Relaxed point defects in Ga4TiO8 (C2/m)

Each is one defect in a periodic cell, named by the atoms that it adds and removes. Nearby atoms may have rearranged, and its site needn't be the most stable one. Unless it was free, the lattice is the bulk crystal's, which may come from another functional.

One O vacancy (Ga20O39Ti5, charge +2), loosely relaxed in r2SCAN:
64
Lattice="-5.3836 0 7.8207 -6.1165 7.5576 -0.0272 -6.1165 -7.5576 -0.0272" pbc="T T T"
Ti -6.102 -4.532 -0.005
Ti -6.099 4.533 -0.004
O -7.234 -3.037 0.574
O -7.243 0.002 0.55
O -7.232 3.04 0.575
O -7.131 -6.135 0.686
O -7.129 6.138 0.688
O -5.255 -4.535 1.737
O -5.279 -1.494 1.693
O -5.279 1.495 1.694
O -5.251 4.536 1.736
Ga -8.126 -3.027 2.188
Ga -8.119 0.002 2.175
Ga -8.125 3.03 2.188
Ga -8.096 -6.056 2.255
O -9.17 -1.502 2.305
O -9.17 1.505 2.305
Ga -8.096 6.057 2.254
O -9.106 -4.55 2.405
O -9.107 4.552 2.404
O -2.991 0.001 2.471
Ga -4.894 -2.975 2.826
Ga -4.895 0.001 2.837
Ga -4.893 2.976 2.826
Ga -10.946 -1.707 3.005
Ga -10.946 1.708 3.005
O -12.856 -1.492 3.527
O -6.843 0.001 3.535
O -12.856 1.492 3.527
O -6.828 -3.036 3.554
O -6.828 3.039 3.554
O -10.77 0.001 4.013
O -4.721 -1.489 4.232
O -4.721 1.491 4.233
O -10.79 -3.128 4.269
O -10.791 3.129 4.268
Ga -6.655 -1.549 4.872
Ga -12.726 0.002 4.921
Ga -6.654 1.551 4.871
Ga -12.715 -3.048 4.987
Ga -12.715 3.051 4.988
O -8.558 -1.524 5.271
O -14.606 0.002 5.313
O -8.558 1.527 5.27
O -8.481 -4.573 5.393
O -8.481 4.576 5.391
Ga -9.517 -6.063 5.544
Ga -9.53 0.001 5.503
Ga -9.517 6.066 5.542
Ga -9.467 -3.062 5.612
Ga -9.467 3.065 5.611
O -12.253 -1.502 6.023
O -6.394 0.002 6.017
O -12.254 1.506 6.024
O -12.379 -4.586 6.101
O -12.378 4.589 6.102
O -10.396 -6.119 7.176
O -10.35 -3.064 7.218
O -10.341 0.001 7.154
O -10.35 3.065 7.217
O -10.394 6.122 7.175
Ti -5.545 0 7.564
Ti -11.478 -1.504 7.79
Ti -11.479 1.503 7.791

One Ga vacancy (Ga19O40Ti5, charge -3), loosely relaxed in r2SCAN:
64
Lattice="-5.3836 0 7.8207 -6.1165 7.5576 -0.0272 -6.1165 -7.5576 -0.0272" pbc="T T T"
Ti -6.118 -1.353 -0.027
Ti -6.117 4.448 -0.028
O -7.235 0.001 0.531
O -7.264 -6.031 0.571
O -7.262 -3.03 0.611
O -7.261 3.03 0.611
O -7.264 6.03 0.571
O -5.262 -4.539 1.694
O -5.246 -1.533 1.719
O -11.462 -0.001 1.655
O -5.245 1.531 1.72
O -5.26 4.538 1.694
Ga -8.139 -6.018 2.189
Ga -8.113 -2.873 2.241
Ga -8.113 2.871 2.24
Ga -8.138 6.016 2.189
O -9.09 -4.465 2.403
O -3.009 -0.001 2.417
O -9.091 4.463 2.403
O -9.155 -1.431 2.563
O -9.156 1.428 2.562
Ga -4.88 -3.035 2.842
Ga -11.052 -1.507 2.787
Ga -4.973 -0.001 2.829
Ga -11.052 1.506 2.786
Ga -4.879 3.034 2.842
O -12.967 -1.528 3.53
O -12.967 1.526 3.53
O -6.78 -3.026 3.559
O -6.779 3.025 3.559
O -6.804 -0.001 3.663
Ga -8.809 0 3.883
O -10.816 -0.001 4.1
O -10.839 -3.026 4.206
O -4.652 -1.526 4.235
O -4.652 1.526 4.235
O -10.838 3.025 4.205
Ga -12.739 -3.035 4.923
Ga -12.645 0 4.937
Ga -12.739 3.034 4.923
Ga -6.568 -1.507 4.98
Ga -6.568 1.506 4.979
O -8.462 -1.431 5.203
O -8.462 1.431 5.201
O -14.608 0 5.347
O -8.528 -4.464 5.362
O -8.528 4.464 5.362
Ga -9.504 -2.872 5.525
Ga -9.504 2.872 5.525
Ga -9.479 -6.017 5.575
Ga -9.479 6.017 5.575
O -12.372 -1.532 6.046
O -12.371 1.532 6.046
O -12.356 -4.538 6.071
O -6.156 0 6.11
O -12.355 4.538 6.071
O -10.354 -6.031 7.193
O -10.357 -3.031 7.154
O -10.382 -0.001 7.235
O -10.356 3.029 7.154
O -10.354 6.03 7.193
Ti -11.501 -4.448 7.793
Ti -5.383 0 7.82
Ti -11.499 1.353 7.793

One Ga vacancy (Ga19O40Ti5, charge -2, atomic moments summing to 0.8 μB), loosely relaxed in r2SCAN:
64
Lattice="-5.3836 0 7.8207 -6.1165 7.5576 -0.0272 -6.1165 -7.5576 -0.0272" pbc="T T T"
Ti -6.12 -4.468 -0.027
Ti -6.119 -1.398 -0.025
O -7.248 -0.001 0.508
O -7.265 -6.026 0.57
O -7.255 -3.014 0.61
O -7.25 3.012 0.609
O -7.262 6.025 0.57
O -5.267 -4.534 1.695
O -5.264 -1.514 1.718
O -11.468 -0.001 1.656
O -5.257 1.51 1.715
O -5.264 4.532 1.696
Ga -8.14 -6.018 2.188
Ga -8.122 -2.874 2.24
Ga -8.122 2.872 2.236
Ga -8.138 6.015 2.187
O -9.098 -4.469 2.397
O -3.014 -0.002 2.414
O -9.097 4.466 2.393
O -9.154 -1.427 2.563
O -9.154 1.424 2.559
Ga -11.047 -1.506 2.781
Ga -11.048 1.506 2.781
Ga -4.877 -3.044 2.854
Ga -4.955 -0.002 2.875
Ga -4.878 3.042 2.855
O -12.971 -1.53 3.534
O -12.972 1.529 3.534
O -6.777 3.019 3.549
O -6.778 -3.02 3.552
O -6.796 -0.001 3.663
Ga -8.809 -0.001 3.883
O -10.824 0 4.101
O -10.841 -3.02 4.215
O -4.647 -1.529 4.231
O -4.648 1.528 4.231
O -10.84 3.019 4.212
Ga -12.741 -3.043 4.91
Ga -12.663 0.001 4.89
Ga -12.741 3.043 4.911
Ga -6.572 -1.507 4.985
Ga -6.572 1.505 4.985
O -8.464 -1.426 5.207
O -8.463 1.427 5.203
O -8.521 -4.467 5.372
O -14.604 0.001 5.35
O -8.521 4.468 5.367
Ga -9.496 -2.872 5.529
Ga -9.496 2.873 5.525
Ga -9.48 -6.016 5.577
Ga -9.478 6.017 5.576
O -12.361 -1.511 6.05
O -12.354 1.513 6.047
O -12.353 -4.533 6.069
O -6.149 -0.001 6.109
O -12.35 4.532 6.07
O -10.356 -6.026 7.194
O -10.368 -3.013 7.156
O -10.362 3.013 7.156
O -10.353 6.026 7.194
O -10.369 0 7.257
Ti -5.383 0 7.82
Ti -11.498 1.397 7.789
Ti -11.498 4.468 7.792

One Ti vacancy (Ga20O40Ti4, charge -4), loosely relaxed in r2SCAN:
64
Lattice="-5.3836 0 7.8207 -6.1165 7.5576 -0.0272 -6.1165 -7.5576 -0.0272" pbc="T T T"
Ti -6.114 -1.552 -0.027
O -7.444 -5.769 0.551
O -7.259 -2.939 0.594
O -7.249 0.002 0.573
O -7.259 2.945 0.595
O -7.441 5.779 0.551
O -5.301 -4.503 1.741
O -5.235 -1.505 1.7
O -5.235 1.508 1.701
O -5.301 4.506 1.74
O -11.507 0.002 1.774
Ga -8.08 -6.039 2.191
Ga -8.098 -3.021 2.211
Ga -8.113 0.001 2.184
Ga -8.097 3.024 2.211
Ga -8.081 6.043 2.191
O -9.115 -1.509 2.411
O -2.968 0.002 2.433
O -9.115 1.512 2.41
O -9.109 -4.515 2.467
O -9.108 4.518 2.464
Ga -11.047 -1.472 2.746
Ga -11.047 1.475 2.746
Ga -4.894 -3.022 2.844
Ga -4.89 0.002 2.831
Ga -4.895 3.026 2.844
O -6.802 0.001 3.498
O -6.804 -2.996 3.566
O -12.963 -1.527 3.577
O -12.962 1.532 3.577
O -6.805 3 3.567
O -10.807 -2.996 4.198
O -4.649 -1.525 4.189
O -4.649 1.531 4.188
O -10.806 3.001 4.198
O -10.811 0.003 4.266
Ga -12.717 -3.022 4.921
Ga -12.723 0.002 4.934
Ga -12.716 3.028 4.921
Ga -6.566 -1.472 5.018
Ga -6.565 1.476 5.02
O -8.502 -4.514 5.302
O -14.644 0.004 5.332
O -8.502 4.521 5.3
O -8.498 -1.508 5.354
O -8.497 1.514 5.353
Ga -9.532 -6.037 5.575
Ga -9.515 -3.021 5.554
Ga -9.5 0.003 5.58
Ga -9.513 3.027 5.554
Ga -9.532 6.045 5.575
O -12.311 -4.502 6.024
O -6.11 0.002 5.992
O -12.308 4.508 6.025
O -12.374 -1.504 6.063
O -12.374 1.509 6.064
O -10.171 -5.774 7.214
O -10.352 -2.94 7.171
O -10.361 0.002 7.192
O -10.35 2.944 7.171
O -10.167 5.778 7.216
Ti -11.496 -4.7 7.792
Ti -11.497 1.559 7.792
Ti -11.496 4.706 7.792

One interstitial O atom (Ga20O41Ti5, charge -2), loosely relaxed in r2SCAN:
66
Lattice="-5.3836 0 7.8207 -6.1165 7.5576 -0.0272 -6.1165 -7.5576 -0.0272" pbc="T T T"
Ti -6.087 -4.517 0.023
Ti -6.089 -1.53 0.023
Ti -6.257 1.5 0.047
Ti -0.143 0.01 0.075
O -7.305 -5.959 0.608
O -7.233 -3.022 0.591
O -7.305 -0.084 0.605
O -7.183 3.053 0.657
O -7.187 6.022 0.659
Ga -9.039 -3.022 1.111
O -5.255 -4.535 1.745
O -5.256 -1.509 1.745
O -11.427 0.073 1.731
O -5.094 4.536 1.705
O -5.312 1.442 1.76
Ga -8.072 -5.947 2.282
O -9.17 -4.5 2.272
O -9.168 -1.544 2.271
Ga -8.072 -0.096 2.279
Ga -8.108 3.038 2.254
O -9.159 4.535 2.271
Ga -8.112 6.034 2.255
O -9.051 1.474 2.436
O -2.937 0.041 2.466
Ga -11.011 -1.448 2.842
Ga -4.951 -3.022 2.934
Ga -4.843 -0.026 2.903
Ga -10.957 1.541 2.875
Ga -4.894 2.964 2.872
O -12.866 -1.485 3.522
O -6.791 -0.014 3.62
O -12.906 1.531 3.593
O -6.749 3.003 3.551
O -6.699 -3.022 3.742
O -10.799 -3.02 4.205
O -10.77 0.008 4.25
O -4.601 -1.462 4.311
O -4.653 1.508 4.279
O -10.716 2.979 4.284
Ga -12.676 -3.019 4.929
O -8.465 4.539 4.858
Ga -6.553 -1.54 4.982
Ga -12.706 0.004 4.967
Ga -6.587 1.512 4.997
Ga -12.666 3.056 4.956
O -8.494 -4.542 5.391
O -8.495 -1.5 5.392
O -14.596 -0.021 5.384
O -8.479 1.537 5.409
Ga -9.485 -3.022 5.527
Ga -9.48 -6.071 5.63
Ga -9.482 0.03 5.629
Ga -9.355 3.124 5.689
Ga -9.359 5.951 5.69
O -12.366 -4.515 6.079
O -12.366 -1.524 6.078
O -6.342 0.017 6.144
O -12.459 1.499 6.116
O -12.226 4.538 6.179
O -10.485 2.757 7.138
O -10.486 6.312 7.141
O -10.396 -6.003 7.212
O -10.346 -3.021 7.182
O -10.397 -0.039 7.211
O -9.034 4.534 7.242
Ti -11.182 4.532 7.719

One interstitial Ga atom (Ga21O40Ti5, charge +3), loosely relaxed in r2SCAN:
66
Lattice="-5.3836 0 7.8207 -6.1165 7.5576 -0.0272 -6.1165 -7.5576 -0.0272" pbc="T T T"
Ti -5.883 -4.534 0.026
Ti -6.083 1.452 0.053
Ti -6.084 4.599 0.054
O -7.464 -5.915 0.544
O -7.464 -3.147 0.546
O -7.239 0.036 0.595
O -7.124 3.024 0.585
O -7.24 6.014 0.595
O -5.315 -4.533 1.74
O -5.391 -1.564 1.729
O -11.509 0.054 1.702
O -5.251 1.501 1.748
O -5.251 4.544 1.748
Ga -8.074 3.021 2.202
Ga -8.09 -6.079 2.315
O -9.115 -4.534 2.251
Ga -8.089 -2.99 2.321
Ga -8.101 0.013 2.256
Ga -8.106 6.033 2.256
O -9.118 -1.489 2.428
O -9.109 1.527 2.387
O -9.11 4.517 2.388
O -3.003 -0.021 2.453
Ga -11.018 -1.487 2.837
Ga -10.994 1.491 2.846
Ga -4.878 -2.999 2.874
Ga -4.901 -0.023 2.865
Ga -4.886 3.022 2.886
O -6.804 -3.026 3.641
O -12.919 -1.517 3.572
O -6.8 0.006 3.599
O -12.922 1.516 3.611
O -6.814 3.023 3.607
O -10.819 3.024 4.131
O -10.804 -3.055 4.245
O -4.664 -1.494 4.241
O -10.78 -0.016 4.213
O -4.687 1.546 4.273
Ga -12.731 -3.012 4.912
Ga -6.614 1.503 4.94
Ga -6.563 -1.526 5.001
Ga -12.677 0.016 4.974
Ga -12.71 3.022 4.971
O -8.468 -4.533 5.413
O -8.453 -1.529 5.431
O -14.568 0.02 5.403
O -8.514 1.514 5.432
Ga -9.581 3.022 5.434
O -8.514 4.533 5.436
Ga -9.475 -6.045 5.555
Ga -9.477 -3.022 5.554
Ga -9.485 -0.029 5.574
Ga -9.485 6.078 5.575
O -12.336 -1.528 6.087
O -6.219 0.018 6.114
O -12.138 1.559 6.084
O -12.138 4.489 6.084
O -12.588 -4.532 6.211
O -10.375 -6.029 7.193
O -10.376 -3.038 7.193
O -10.338 -0.074 7.231
O -10.34 6.123 7.231
O -9.828 3.023 7.321
Ga -7.914 3.031 7.621
Ti -11.509 -1.468 7.781
Ti -11.51 7.519 7.781

One interstitial Ga atom (Ga21O40Ti5, charge +1), loosely relaxed in r2SCAN:
66
Lattice="-5.3836 0 7.8207 -6.1165 7.5576 -0.0272 -6.1165 -7.5576 -0.0272" pbc="T T T"
Ti -6.036 -4.546 0.009
Ti -6.105 -1.551 0.006
Ti -12.147 0.024 -0.02
Ti -6.458 1.516 -0.029
Ti -6.113 4.586 0.007
Ga -3.654 1.514 0.281
O -7.221 -3.026 0.62
O -7.332 -0.009 0.634
O -7.337 3.035 0.632
O -7.225 6.053 0.621
O -7.058 -6.044 0.685
O -5.218 -4.505 1.736
O -5.279 -1.472 1.73
O -11.333 -0.03 1.707
O -5.253 1.513 1.672
O -5.285 4.495 1.73
Ga -8.102 -6.046 2.243
Ga -8.093 -3.023 2.249
Ga -8.097 6.049 2.25
Ga -8.141 -0.013 2.306
Ga -8.14 3.036 2.307
O -9.101 -4.518 2.529
O -9.118 -1.534 2.46
O -9.119 1.511 2.481
O -9.117 4.557 2.463
O -2.985 -0.014 2.564
Ga -11.015 -1.541 2.841
Ga -11.024 1.512 2.822
Ga -4.898 -2.995 2.869
Ga -4.917 0.002 2.9
Ga -4.915 3.022 2.9
O -6.8 -2.999 3.6
O -12.917 -1.533 3.572
O -6.816 0.014 3.621
O -12.919 1.512 3.556
O -6.813 3.011 3.62
O -10.818 -3.023 4.241
O -10.833 0.002 4.215
O -4.7 1.512 4.239
O -10.833 3.024 4.217
O -4.704 -1.511 4.268
Ga -12.734 -0.026 4.915
Ga -12.734 3.05 4.915
Ga -12.714 -3.029 4.995
Ga -6.598 -1.502 5.022
Ga -6.608 1.513 5.022
O -8.498 -4.523 5.386
O -8.503 -1.496 5.411
O -14.614 -0.01 5.361
O -8.527 1.513 5.419
O -8.503 4.521 5.413
Ga -9.487 -6.045 5.531
Ga -9.552 -0.009 5.544
Ga -9.553 3.036 5.546
Ga -9.499 -3.017 5.564
Ga -9.501 6.041 5.562
O -12.317 -4.538 6.12
O -12.318 -1.491 6.098
O -6.201 0.007 6.146
O -12.435 1.513 6.062
O -12.323 4.516 6.099
O -10.297 -6.044 7.189
O -10.333 -2.984 7.217
O -10.393 0.089 7.212
O -10.392 2.934 7.215
O -10.336 6.008 7.215

One interstitial Ga atom (Ga21O40Ti5, charge +2, atomic moments summing to 0.8 μB), loosely relaxed in r2SCAN:
66
Lattice="-5.3836 0 7.8207 -6.1165 7.5576 -0.0272 -6.1165 -7.5576 -0.0272" pbc="T T T"
Ti -6.069 -4.542 0.004
Ti -6.098 -1.57 0.025
Ti -12.184 0.013 -0.023
Ti -6.49 1.512 -0.022
Ti -6.105 4.6 0.028
Ga -3.769 1.517 0.297
O -7.216 -6.044 0.629
O -7.23 -3.007 0.61
O -7.322 -0.012 0.635
O -7.323 3.036 0.634
O -7.234 6.033 0.611
O -5.285 -4.529 1.746
O -5.282 -1.473 1.738
O -11.404 -0.004 1.719
O -5.205 1.513 1.661
O -5.286 4.497 1.739
Ga -8.102 -3.02 2.244
Ga -8.104 6.047 2.246
Ga -8.017 -6.044 2.315
Ga -8.135 -0.014 2.308
Ga -8.134 3.038 2.308
O -9.103 -4.553 2.376
O -9.128 -1.528 2.446
O -2.986 0.023 2.409
O -9.126 4.552 2.448
O -9.114 1.512 2.483
Ga -11.023 -1.526 2.838
Ga -11 1.513 2.837
Ga -4.905 -3.008 2.864
Ga -4.903 -0.004 2.919
Ga -4.903 3.028 2.919
O -6.812 -3.006 3.603
O -12.929 -1.526 3.576
O -6.807 0.02 3.618
O -12.891 1.513 3.612
O -6.806 3.005 3.618
O -10.807 -3.025 4.231
O -10.821 0.002 4.218
O -4.679 1.512 4.233
O -10.822 3.024 4.217
O -4.69 -1.508 4.259
Ga -12.732 -0.031 4.928
Ga -12.731 3.058 4.928
Ga -12.71 -3.018 4.988
Ga -6.592 -1.512 5.016
Ga -6.603 1.514 5.01
O -14.621 -0.006 5.337
O -8.504 -4.53 5.361
O -8.493 -1.508 5.415
O -8.494 4.531 5.417
Ga -9.538 -0.021 5.537
O -8.515 1.513 5.484
Ga -9.54 3.044 5.536
Ga -9.497 -6.047 5.567
Ga -9.502 -3.021 5.573
Ga -9.503 6.043 5.578
O -12.307 -4.534 6.106
O -12.281 -1.478 6.102
O -6.19 0.004 6.133
O -12.418 1.513 6.075
O -12.282 4.505 6.102
O -10.328 -6.046 7.216
O -10.336 -3.005 7.228
O -10.323 0.12 7.244
O -10.326 2.905 7.244
O -10.338 6.03 7.231

One interstitial Ti atom (Ga20O40Ti6, charge +4), loosely relaxed in r2SCAN:
66
Lattice="-5.3836 0 7.8207 -6.1165 7.5576 -0.0272 -6.1165 -7.5576 -0.0272" pbc="T T T"
Ti -6.132 -7.475 0.025
Ti -6.128 1.446 0.023
Ti -9.697 -3.026 0.262
O -7.669 -3.029 0.429
O -7.264 -6.093 0.55
O -7.256 0.053 0.547
O -7.253 3.035 0.597
O -7.258 6.043 0.597
O -5.075 4.536 1.572
O -5.481 -4.477 1.725
O -5.483 -1.569 1.723
O -11.404 -0.021 1.682
O -5.287 1.535 1.708
O -9.125 -4.45 2.141
O -9.12 -1.592 2.14
Ga -8.15 -6.042 2.194
Ga -8.145 -0.001 2.19
Ga -8.141 3.006 2.25
Ga -7.903 -3.022 2.306
O -9.162 1.508 2.346
Ga -8.145 6.067 2.251
O -3.049 0.007 2.377
O -9.124 4.536 2.406
Ga -4.876 -3.021 2.839
Ga -4.939 -0.018 2.816
Ga -11.051 1.531 2.791
Ga -11.004 -1.484 2.863
Ga -4.891 2.999 2.889
O -12.931 -1.545 3.535
O -12.971 1.51 3.539
O -6.853 0.003 3.566
O -6.814 3.06 3.562
O -6.778 -3.022 3.684
O -10.777 -3.022 4.144
O -4.662 -1.512 4.194
O -10.788 0.001 4.183
O -4.673 1.513 4.209
O -10.777 3.028 4.168
Ga -12.715 -3.021 4.93
Ga -12.705 0.022 4.924
Ga -12.715 2.997 4.925
Ga -6.6 -1.483 4.951
Ga -6.587 1.491 4.951
O -8.493 -4.525 5.367
O -8.493 -1.519 5.368
O -14.595 0.015 5.376
O -8.475 1.499 5.399
Ga -9.5 -6.04 5.543
Ga -9.496 -0.002 5.543
Ga -9.508 2.992 5.504
Ga -9.514 6.08 5.506
Ga -9.513 -3.022 5.553
O -8.472 4.537 5.691
O -12.314 -4.546 6.034
O -12.313 -1.497 6.035
O -12.24 4.537 6.044
O -6.068 -0.052 6.083
O -12.187 1.566 6.057
O -10.359 -6.012 7.211
O -10.418 -3.022 7.196
O -10.353 -0.026 7.212
O -10.095 3.171 7.317
O -10.1 5.891 7.317
Ti -11.48 -4.56 7.725
Ti -11.472 -1.471 7.723
Ti -11.786 4.542 7.783

One interstitial Ti atom (Ga20O40Ti6, charge +3, atomic moments summing to 0.9 μB), loosely relaxed in r2SCAN:
66
Lattice="-5.3836 0 7.8207 -6.1165 7.5576 -0.0272 -6.1165 -7.5576 -0.0272" pbc="T T T"
Ti -12.208 0.045 -0.031
Ti -6.097 1.464 -0.002
Ti -9.661 -3.002 0.28
O -7.515 -3.008 0.48
O -7.236 -6.087 0.554
O -7.243 0.041 0.556
O -7.275 3.027 0.601
O -7.268 6.045 0.601
O -5.101 4.534 1.589
O -5.398 -4.495 1.718
O -5.389 -1.546 1.713
O -11.396 -0.025 1.679
O -5.284 1.539 1.707
Ga -8.123 -6.044 2.184
O -9.105 -4.467 2.167
O -9.11 -1.584 2.157
Ga -8.128 -0.002 2.187
Ga -8.135 6.065 2.249
Ga -7.929 -3.025 2.325
Ga -8.132 3.004 2.255
O -3.029 0.014 2.402
O -9.147 1.5 2.375
O -9.107 4.535 2.445
Ga -4.865 -3.02 2.837
Ga -11.015 -1.501 2.849
Ga -4.923 -0.005 2.817
Ga -11.04 1.52 2.792
Ga -4.894 3.014 2.875
O -12.931 -1.546 3.545
O -12.952 1.508 3.533
O -6.839 0.002 3.56
O -6.814 3.055 3.576
O -6.757 -3.019 3.66
O -10.778 -3.023 4.152
O -4.678 -1.512 4.198
O -10.797 -0.008 4.179
O -4.683 1.522 4.205
O -10.79 3.03 4.178
Ga -12.715 -3.022 4.936
Ga -6.606 -1.477 4.948
Ga -12.71 0.013 4.93
Ga -12.721 2.994 4.917
Ga -6.596 1.5 4.958
O -8.505 -4.529 5.324
O -8.507 -1.512 5.327
O -14.605 0.002 5.354
O -8.49 1.513 5.388
Ga -9.501 -6.045 5.53
Ga -9.503 0.003 5.537
Ga -9.535 3.002 5.53
Ga -9.538 6.072 5.516
Ga -9.509 -3.022 5.556
O -8.479 4.539 5.707
O -12.31 -1.504 6.048
O -12.346 4.537 6.047
O -12.315 -4.539 6.051
O -6.121 -0.03 6.081
O -12.237 1.548 6.055
O -10.345 -6.029 7.193
O -10.394 -3.023 7.194
O -10.348 -0.012 7.198
O -10.245 3.143 7.266
O -10.24 5.948 7.255
Ti -11.473 -4.562 7.752
Ti -11.478 -1.486 7.757
Ti -11.777 4.532 7.766

O in place of one Ga atom (Ga19O41Ti5, charge +1), loosely relaxed in r2SCAN:
65
Lattice="-5.3836 0 7.8207 -6.1165 7.5576 -0.0272 -6.1165 -7.5576 -0.0272" pbc="T T T"
Ti -6.178 -4.619 -0.015
Ti -6.182 4.621 -0.004
O -7.203 -3.03 0.543
O -7.287 -6.038 0.588
O -7.183 3.032 0.573
O -7.29 6.034 0.595
O -7.63 -0.11 0.852
O -5.329 -4.522 1.718
O -5.302 -1.493 1.689
O -11.509 -0.001 1.708
O -5.295 1.495 1.691
O -5.264 4.558 1.709
O -8.128 -0.11 1.989
Ga -8.05 -2.989 2.183
O -9.159 -1.499 2.175
O -9.251 1.566 2.223
Ga -8.09 2.958 2.197
Ga -8.115 -6.035 2.254
Ga -8.123 6.033 2.255
O -9.094 -4.493 2.387
O -2.999 0.003 2.438
O -9.101 4.499 2.391
Ga -4.882 -3.024 2.844
Ga -11.065 -1.483 2.83
Ga -4.907 0.001 2.85
Ga -11.051 1.503 2.822
Ga -4.888 3.037 2.833
O -6.811 -3.004 3.572
O -12.943 -1.519 3.585
O -12.937 1.517 3.587
O -6.804 3.017 3.56
O -6.69 -0.007 3.659
O -10.792 -2.995 4.184
O -4.643 -1.546 4.217
O -10.818 -0.004 4.197
O -4.646 1.552 4.213
O -10.815 3.019 4.203
Ga -12.71 -3.016 4.942
Ga -6.592 -1.497 4.936
Ga -6.598 1.506 4.924
Ga -12.717 0.004 4.973
Ga -12.71 3.018 4.951
O -8.502 -1.502 5.339
O -8.504 1.51 5.343
O -8.477 -4.549 5.385
O -14.608 0.004 5.38
O -8.475 4.55 5.387
Ga -9.463 -3.035 5.488
Ga -9.511 0.003 5.536
Ga -9.469 3.041 5.486
Ga -9.505 -6.046 5.563
Ga -9.499 6.05 5.564
O -12.309 -4.535 6.048
O -12.31 -1.5 6.11
O -6.23 0.008 6.119
O -12.317 1.501 6.123
O -12.315 4.542 6.06
O -10.37 -6.063 7.201
O -10.272 -3.067 7.165
O -10.4 -0.001 7.205
O -10.278 3.068 7.168
O -10.366 6.065 7.197
Ti -11.312 -1.68 7.73
Ti -11.304 1.676 7.738
Ti -17.597 -0.008 7.758

O in place of one Ga atom (Ga19O41Ti5, charge +3), loosely relaxed in r2SCAN:
65
Lattice="-5.3836 0 7.8207 -6.1165 7.5576 -0.0272 -6.1165 -7.5576 -0.0272" pbc="T T T"
Ti -12.198 -0.005 -0.05
Ti -6.172 4.61 0.001
O -7.184 -5.996 0.643
O -7.051 -3.164 0.639
O -7.209 3.041 0.586
O -7.262 6.054 0.613
O -7.498 -0.234 0.857
O -4.889 -4.574 1.65
O -5.275 -1.512 1.723
O -11.434 -0.018 1.732
O -5.309 1.498 1.699
O -5.231 4.577 1.707
O -9.764 2.121 1.792
O -8.151 -0.194 1.989
Ga -8.136 -5.987 2.237
Ga -7.975 -3.035 2.2
O -8.931 -1.385 2.218
Ga -8.157 3.1 2.158
Ga -8.114 6.137 2.259
O -9.109 -4.448 2.395
O -3.018 0.067 2.425
O -9.085 4.635 2.494
Ga -4.905 0.013 2.842
Ga -4.916 3.036 2.816
Ga -4.828 -2.975 2.943
Ga -11.128 -1.51 2.856
Ga -11.123 1.392 2.989
O -6.887 2.994 3.528
O -6.741 -3.059 3.568
O -12.955 -1.491 3.611
O -6.755 -0.059 3.623
O -12.949 1.525 3.578
O -10.832 -3.007 4.172
O -10.799 -0.051 4.237
O -4.71 1.539 4.199
O -10.809 2.978 4.205
O -4.676 -1.499 4.264
Ga -12.759 -3.013 4.918
Ga -6.641 1.483 4.889
Ga -6.59 -1.523 4.984
Ga -12.742 -0.037 5.046
Ga -12.718 2.999 4.984
O -8.491 -4.566 5.333
O -8.498 -1.535 5.299
O -8.53 1.49 5.287
O -14.62 -0.016 5.356
O -8.499 4.528 5.412
Ga -9.506 -6.067 5.5
Ga -9.473 -3.054 5.452
Ga -9.485 3.015 5.523
Ga -9.482 -0.031 5.594
Ga -9.498 6.037 5.593
O -12.334 -4.557 6.011
O -6.274 0.017 6.114
O -12.332 1.475 6.131
O -12.312 4.524 6.075
O -12.338 -1.554 6.153
O -10.36 -6.096 7.142
O -10.276 -3.082 7.126
O -10.404 -0.026 7.228
O -10.305 3.04 7.19
O -10.38 6.068 7.211
Ti -11.52 -4.64 7.644
Ti -11.298 -1.686 7.75
Ti -11.347 1.662 7.768

O in place of one Ga atom (Ga19O41Ti5, charge -1), loosely relaxed in r2SCAN:
65
Lattice="-5.3836 0 7.8207 -6.1165 7.5576 -0.0272 -6.1165 -7.5576 -0.0272" pbc="T T T"
Ti -0.104 0 0.015
O -6.994 -0.002 0.488
O -7.32 -6.01 0.588
O -7.231 -2.967 0.582
O -7.225 2.958 0.584
O -7.317 5.993 0.589
O -5.28 -4.579 1.706
O -5.126 -1.562 1.676
O -11.6 -0.007 1.739
O -9.015 -0.008 1.667
O -5.119 1.546 1.677
O -5.269 4.565 1.705
Ga -8.174 -5.985 2.227
Ga -8.05 -2.805 2.204
Ga -8.05 2.79 2.203
Ga -8.173 5.97 2.226
O -9.052 -4.364 2.416
O -9.055 4.349 2.408
O -9.16 -1.217 2.497
O -2.98 -0.008 2.47
O -9.161 1.204 2.495
Ga -4.844 -3.064 2.823
Ga -11.157 -1.497 2.835
Ga -4.924 -0.008 2.825
Ga -11.156 1.484 2.836
Ga -4.843 3.05 2.824
O -6.78 -2.994 3.548
O -6.778 2.983 3.546
O -13.01 -1.551 3.584
O -6.663 -0.006 3.622
O -13.011 1.537 3.585
O -10.8 -3.003 4.179
O -4.601 -1.574 4.229
O -10.895 -0.008 4.203
O -4.601 1.563 4.232
O -10.799 2.99 4.176
Ga -12.724 -3.045 4.946
Ga -6.569 -1.475 4.89
Ga -6.569 1.463 4.89
Ga -12.723 3.033 4.946
Ga -12.745 -0.005 4.998
O -8.497 -1.54 5.271
O -8.497 1.526 5.268
O -8.487 -4.538 5.42
Ga -9.468 -0.006 5.415
O -8.49 4.526 5.412
Ga -9.504 -3.031 5.543
O -14.612 -0.006 5.464
Ga -9.505 3.017 5.542
Ga -9.505 -6.045 5.612
Ga -9.506 6.033 5.611
O -12.338 -4.571 6.042
O -12.329 4.559 6.04
O -12.29 -1.542 6.058
O -6.274 -0.007 6.132
O -12.286 1.531 6.057
O -10.22 -0.006 7.102
O -10.406 -6.074 7.222
O -10.338 -3.101 7.168
O -10.333 3.086 7.168
O -10.404 6.063 7.222
Ti -11.522 -4.51 7.781
Ti -11.414 -1.448 7.79
Ti -11.407 1.447 7.789
Ti -11.52 4.508 7.783
